Relaxed structures from a DFT study of these cases:
- bulk tetragonal (P4mm) BaTiO3; at -2% biaxial strain in its (001) plane
- bulk cubic perovskite SrRuO3; stress-free
- a shorted capacitor of tetragonal (P4mm) BaTiO3 (001) between RuO2-ended SrRuO3(001) electrodes; 17 cation planes thick, ending in BaO, at -2% biaxial strain, cubic perovskite SrRuO3 strained to fit the film, abrupt single-domain model

They can include metastable forms, forms that only their symmetry keeps from distorting, and reference structures, such as a clean host or a free molecule. Many lattices were held, and may come from another functional. Learned potentials proposed many of the starting structures, and made any amorphous part.

A periodic stack of film and electrode (9 Ba, 36 O, 4 Ru, 3 Sr and 8 Ti atoms), relaxed in r2SCAN+rVV10 with its third lattice vector free:
60
Lattice="3.8859 0 0 0 3.8859 0 0 0 49.1821" pbc="T T T"
O 1.943 1.943 0.018
Ba 0 0 0.113
O 1.943 0 2.092
O 0 1.943 2.092
Ti 1.943 1.943 2.23
O 1.943 1.943 4.089
Ba 0 0 4.224
O 1.943 0 6.22
O 0 1.943 6.22
Ti 1.943 1.943 6.369
O 1.943 1.943 8.225
Ba 0 0 8.355
O 1.943 0 10.356
O 0 1.943 10.356
Ti 1.943 1.943 10.507
O 1.943 1.943 12.363
Ba 0 0 12.494
O 1.943 0 14.497
O 0 1.943 14.497
Ti 1.943 1.943 14.649
O 1.943 1.943 16.504
Ba 0 0 16.636
O 1.943 0 18.641
O 0 1.943 18.641
Ti 1.943 1.943 18.793
O 1.943 1.943 20.649
Ba 0 0 20.779
O 1.943 0 22.784
O 0 1.943 22.784
Ti 1.943 1.943 22.937
O 1.943 1.943 24.793
Ba 0 0 24.922
O 1.943 0 26.923
O 0 1.943 26.923
Ti 1.943 1.943 27.076
O 1.943 1.943 28.933
Ba 0 0 29.059
O 1.943 0 31.048
O 0 1.943 31.048
Ti 1.943 1.943 31.188
O 1.943 1.943 33.051
Ba 0 0 33.199
O 1.943 0 35.176
O 0 1.943 35.176
Ru 1.943 1.943 35.169
Sr 0 0 37.189
O 1.943 1.943 37.152
O 1.943 0 39.16
O 0 1.943 39.16
Ru 1.943 1.943 39.175
Sr 0 0 41.184
O 1.943 1.943 41.159
O 1.943 0 43.152
O 0 1.943 43.152
Ru 1.943 1.943 43.181
Sr 0 0 45.2
O 1.943 1.943 45.152
O 1.943 0 47.123
O 0 1.943 47.123
Ru 1.943 1.943 47.225
